Relaxed point defects in Rb6PbBr8 (R-3)

Each is one defect in a periodic cell, named by the atoms that it adds and removes. Nearby atoms may have rearranged, and its site needn't be the most stable one. Unless it was free, the lattice is the bulk crystal's, which may come from another functional.

Pb in place of one Br atom (Br31Pb5Rb24, charge -2, atomic moments summing to 0.4 μB), loosely relaxed in r2SCAN+rVV10:
60
Lattice="0 11.502 6.6698 9.9611 -5.751 6.6698 9.9611 5.751 -6.6698" pbc="T T T"
Pb 9.89 5.983 -6.319
Br 11.226 2.129 -1.783
Br 6.167 6.453 -1.69
Rb 8.152 3.553 -1.578
Br 12.456 8.659 -1.597
Rb 12.79 5.293 -1.533
Rb 8.914 8.585 -1.312
Br 5.107 2.813 -0.258
Br 14.84 2.928 -0.19
Pb 14.954 8.596 0.03
Br 9.934 11.522 0.033
Br 9.953 5.758 0.357
Rb 11.715 14.048 1.418
Rb 6.2 0.06 1.541
Rb 15.961 0.128 1.481
Rb 2.324 3.215 1.631
Rb 12.052 3.33 1.588
Rb 6.825 5.121 1.563
Rb 16.759 5.22 1.603
Rb 6.955 12.003 1.612
Br 12.44 -0.075 1.706
Br 8.824 2.198 1.715
Br 3.707 6.45 1.685
Rb 11.003 8.783 1.653
Br 13.734 10.83 1.68
Br 13.597 6.516 1.773
Br 7.41 8.551 1.806
Br 8.445 15.004 1.838
Br 3.002 -0.124 1.913
Pb 18.796 2.33 1.979
Br 1.331 8.934 4.656
Br 17.123 11.583 4.701
Br 11.343 -3.522 4.88
Br 6.158 0.67 4.944
Br 12.474 2.922 4.901
Br 6.306 4.925 4.893
Br 7.49 11.539 4.941
Br 16.236 5.066 5.03
Br 11.146 9.271 4.966
Rb 13.828 11.422 5.024
Rb 8.067 -2.418 5.052
Rb 12.91 -0.521 5.072
Rb 8.92 2.687 5.064
Rb 3.12 6.224 5.078
Rb 13.087 6.328 5.096
Rb 7.895 8.119 5.079
Rb 17.987 8.372 5.169
Rb 3.686 11.276 5.18
Br 9.977 5.713 6.406
Pb 9.973 11.5 6.621
Br 9.982 -0.047 6.704
Pb 14.945 2.879 6.661
Br 5.027 8.542 6.743
Br 14.872 8.632 6.759
Rb 11.009 2.9 8.118
Rb 7.06 6.187 8.147
Rb 11.836 7.985 8.264
Br 8.722 9.323 8.33
Br 7.526 2.806 8.387
Br 13.708 5.05 8.394

Pb in place of one Rb atom (Br32Pb5Rb23, charge +1), relaxed in r2SCAN+rVV10:
60
Lattice="0 11.502 6.6698 9.9611 -5.751 6.6698 9.9611 5.751 -6.6698" pbc="T T T"
Br 6.165 6.453 -1.751
Br 12.477 8.678 -1.739
Br 11.256 2.049 -1.647
Rb 8.087 3.469 -1.586
Rb 12.877 5.264 -1.599
Rb 8.929 8.499 -1.623
Br 15.142 2.887 -0.342
Br 4.929 2.858 -0.231
Br 9.966 11.512 -0.197
Pb 10.007 17.152 0.043
Pb 9.955 0.008 0.065
Br 9.963 5.748 0.127
Rb 6.792 5.153 1.542
Rb 6.019 0.145 1.618
Rb 15.98 0.121 1.575
Br 18.68 2.284 1.566
Rb 2.093 3.345 1.586
Rb 12.076 3.373 1.577
Rb 10.986 8.751 1.592
Rb 7.074 11.961 1.611
Rb 11.843 13.719 1.626
Br 2.49 -0.08 1.719
Br 12.506 -0.031 1.682
Br 8.776 2.238 1.689
Rb 16.738 5.212 1.657
Br 3.562 6.485 1.669
Br 13.621 6.501 1.701
Br 7.453 8.545 1.687
Br 13.786 10.772 1.679
Br 8.665 15.123 1.726
Br 12.414 2.952 4.948
Br 6.275 4.984 4.915
Br 1.187 9.32 4.95
Br 17.507 11.733 4.923
Br 11.083 -3.549 4.975
Rb 12.883 -0.457 5.024
Br 6.265 0.549 4.981
Rb 8.914 2.787 5.028
Br 16.237 5.001 4.98
Rb 7.855 8.138 5.032
Br 11.117 9.323 4.988
Rb 13.92 11.329 5.035
Br 7.486 11.551 5.002
Rb 3.134 6.35 5.065
Rb 13.07 6.37 5.076
Rb 17.833 8.165 5.072
Rb 3.952 11.365 5.068
Pb 8.219 -2.397 5.246
Br 9.945 5.802 6.502
Br 9.807 -0.192 6.555
Pb 5.004 2.851 6.631
Pb 14.921 2.883 6.661
Br 4.991 8.641 6.848
Br 14.961 8.637 6.835
Rb 10.985 3.059 8.229
Rb 7.056 6.255 8.231
Rb 11.813 8.054 8.264
Br 7.518 2.813 8.371
Br 13.747 5.09 8.384
Br 8.616 9.427 8.884
